Relaxed structures: P21/c As2S3(010) on R-3m GeSb2Te4(0001)

2 cells of As2S3(010) on 6 of GeSb2Te4(0001), with [100] along [1-210]; the film is strained by +0.1% and −3.6% in the plane and +1.8% along its normal. The learned potential PET-MAD placed the film on the substrate, for up to three pairs of terminations. DFT then relaxed up to 6 Å on each side of the interface, with the rest of the substrate held and the rest of the film rigid, and the same atoms of each slab alone.

The interface (32 As, 12 Ge, 48 S, 24 Sb and 48 Te atoms), relaxed in r2SCAN+rVV10:
164
Lattice="4.2598 0 0 0 22.1347 0 0 0 60.48" pbc="T T F"
Te 0.002 2.46 7.754
Te 2.132 6.149 7.754
Te 0.002 9.838 7.754
Te 2.132 13.527 7.754
Te 0.002 17.216 7.754
Te 2.132 20.906 7.754
Sb 2.136 1.232 9.453
Sb 0.006 4.921 9.453
Sb 2.136 8.61 9.453
Sb 0.006 12.299 9.453
Sb 2.136 15.988 9.453
Sb 0.006 19.677 9.453
Te 0.001 0.002 11.463
Te 2.131 3.692 11.463
Te 0.001 7.381 11.463
Te 2.131 11.07 11.463
Te 0.001 14.759 11.463
Te 2.131 18.448 11.463
Ge 0 2.459 13.12
Ge 2.13 6.149 13.12
Ge 0 9.838 13.12
Ge 2.13 13.527 13.12
Ge 0 17.216 13.12
Ge 2.13 20.905 13.12
Te 2.13 1.23 14.808
Te 0 4.919 14.808
Te 2.13 8.608 14.808
Te 0 12.297 14.808
Te 2.13 15.986 14.808
Te 0 19.675 14.808
Sb 0 0 16.817
Sb 2.13 3.689 16.817
Sb 0 7.378 16.817
Sb 2.13 11.067 16.817
Sb 0 14.757 16.817
Sb 2.13 18.446 16.817
Te 0 2.459 18.517
Te 2.13 6.149 18.517
Te 0 9.838 18.517
Te 2.13 13.527 18.517
Te 0 17.216 18.517
Te 2.13 20.905 18.517
Te 2.13 1.23 21.472
Te 0 4.919 21.472
Te 2.13 8.608 21.472
Te 0 12.297 21.472
Te 2.13 15.986 21.472
Te 0 19.675 21.472
Sb 0 0 23.172
Sb 2.13 3.689 23.172
Sb 0 7.378 23.172
Sb 2.13 11.067 23.172
Sb 0 14.757 23.172
Sb 2.13 18.446 23.172
Te 0 2.459 25.181
Te 2.13 6.149 25.181
Te 0 9.838 25.181
Te 2.13 13.527 25.181
Te 0 17.216 25.181
Te 2.13 20.905 25.181
Ge 2.13 1.23 26.87
Ge 0 4.919 26.87
Ge 2.13 8.608 26.87
Ge 0 12.297 26.87
Ge 2.13 15.986 26.87
Ge 0 19.675 26.87
Te 2.12 11.06 28.533
Te 0.007 14.749 28.543
Te 2.133 18.422 28.534
Te 2.122 3.684 28.585
Te 4.257 7.359 28.564
Te 0.007 22.131 28.552
Sb 0.023 9.867 30.518
Sb 2.126 13.564 30.542
Sb 2.103 20.897 30.522
Sb 0.007 2.479 30.573
Sb 2.124 6.149 30.607
Sb 4.258 17.212 30.552
Te 2.119 1.156 32.242
Te 2.119 8.659 32.248
Te 0.012 12.299 32.226
Te 0.004 19.663 32.239
Te 4.258 4.904 32.319
Te 2.133 15.975 32.257
S 2.104 13.624 35.168
S 2.101 18.358 35.229
S 2.15 2.711 35.266
S 2.151 7.177 35.367
As 0.661 1.056 35.703
As 0.62 12.015 35.772
As 0.611 19.974 35.818
As 0.659 8.819 35.85
S 4.087 16 36.238
S 4.143 4.929 36.457
S 1.987 10.446 36.733
S 1.989 21.573 36.66
As 2.753 14.407 37.203
As 2.775 17.567 37.244
As 2.783 3.331 37.362
As 2.805 6.485 37.422
S 0.011 1.695 37.772
S 4.245 12.819 37.788
S 0.01 8.143 37.928
S 4.245 19.188 37.867
S 0.366 4.544 40.047
S 0.366 15.612 40.047
S 0.367 10.706 40.279
S 0.367 21.774 40.279
As 1.847 6.109 40.789
As 1.847 17.176 40.789
As 1.881 9.178 40.958
As 1.881 20.246 40.958
S 2.669 2.064 41.086
S 2.669 13.132 41.086
S 0.542 7.6 41.919
S 0.542 18.668 41.919
As 4.01 3.644 42.044
As 4.01 14.711 42.044
As 3.975 0.575 42.214
As 3.975 11.642 42.214
S 2.496 5.172 42.725
S 2.496 16.239 42.725
S 2.496 10.078 42.956
S 2.496 21.145 42.956
S 2.386 2.414 44.964
S 2.386 13.481 44.964
S 2.397 7.31 45.161
S 2.397 18.377 45.161
As 0.902 0.845 45.692
As 0.902 11.913 45.692
As 0.889 8.843 45.84
As 0.889 19.91 45.84
S 0.09 4.887 45.999
S 0.09 15.954 45.999
S 2.225 10.422 46.802
S 2.225 21.489 46.802
As 3.017 3.304 46.958
As 3.017 14.371 46.958
As 3.034 6.388 47.108
As 3.034 17.455 47.108
S 0.267 1.775 47.636
S 0.267 12.842 47.636
S 0.267 7.949 47.835
S 0.267 19.016 47.835
S 0.606 4.45 49.956
S 0.606 15.518 49.956
S 0.616 10.775 50.107
S 0.616 21.842 50.107
As 2.098 6.058 50.599
As 2.098 17.126 50.599
As 2.124 9.186 50.68
As 2.124 20.254 50.68
S 2.897 2.059 51.087
S 2.897 13.127 51.087
S 0.765 7.6 51.598
S 0.765 18.667 51.598
As 4.25 3.651 51.984
As 4.25 14.719 51.984
As 4.23 0.5 52.108
As 4.23 11.568 52.108
S 2.754 5.245 52.596
S 2.754 16.312 52.596
S 2.742 9.965 52.713
S 2.742 21.033 52.713

The strained slab of P21/c As2S3(010) alone (32 As and 48 S atoms), relaxed in r2SCAN+rVV10:
80
Lattice="4.2598 0 0 0 22.1347 0 0 0 30.72" pbc="T T F"
S 2.173 2.563 6.6
S 2.174 13.63 6.6
S 2.165 7.256 6.728
S 2.166 18.323 6.728
As 0.705 0.953 7.2
As 0.706 12.019 7.2
As 0.687 8.858 7.34
As 0.687 19.925 7.338
S 4.158 4.913 7.711
S 4.159 15.98 7.71
S 2.024 10.457 8.244
S 2.024 21.524 8.243
As 2.806 3.326 8.638
As 2.807 14.393 8.638
As 2.835 6.451 8.726
As 2.836 17.518 8.726
S 0.04 1.734 9.202
S 0.04 12.801 9.201
S 0.043 8.073 9.366
S 0.043 19.141 9.365
S 0.412 4.581 11.46
S 0.412 15.649 11.46
S 0.414 10.743 11.691
S 0.414 21.811 11.691
As 1.893 6.146 12.202
As 1.893 17.213 12.202
As 1.927 9.215 12.371
As 1.927 20.283 12.371
S 2.716 2.101 12.498
S 2.716 13.169 12.498
S 0.588 7.638 13.331
S 0.588 18.705 13.331
As 4.056 3.681 13.457
As 4.056 14.748 13.457
As 4.022 0.612 13.626
As 4.022 11.68 13.626
S 2.542 5.209 14.137
S 2.542 16.276 14.137
S 2.543 10.115 14.368
S 2.543 21.183 14.368
S 2.432 2.451 16.376
S 2.432 13.518 16.376
S 2.444 7.347 16.574
S 2.444 18.414 16.574
As 0.949 0.882 17.104
As 0.949 11.95 17.104
As 0.935 8.88 17.253
As 0.935 19.948 17.253
S 0.137 4.924 17.411
S 0.137 15.992 17.411
S 2.272 10.459 18.215
S 2.272 21.526 18.215
As 3.064 3.341 18.37
As 3.064 14.408 18.37
As 3.08 6.425 18.52
As 3.08 17.492 18.52
S 0.313 1.812 19.048
S 0.313 12.879 19.048
S 0.313 7.986 19.248
S 0.313 19.053 19.248
S 0.652 4.487 21.368
S 0.652 15.555 21.368
S 0.662 10.812 21.519
S 0.662 21.879 21.519
As 2.144 6.096 22.011
As 2.144 17.163 22.011
As 2.17 9.223 22.093
As 2.17 20.291 22.093
S 2.944 2.096 22.5
S 2.944 13.164 22.5
S 0.812 7.637 23.011
S 0.812 18.704 23.011
As 0.036 3.689 23.396
As 0.036 14.756 23.396
As 0.017 0.538 23.521
As 0.017 11.605 23.521
S 2.8 5.282 24.008
S 2.8 16.349 24.008
S 2.788 10.002 24.125
S 2.788 21.07 24.125
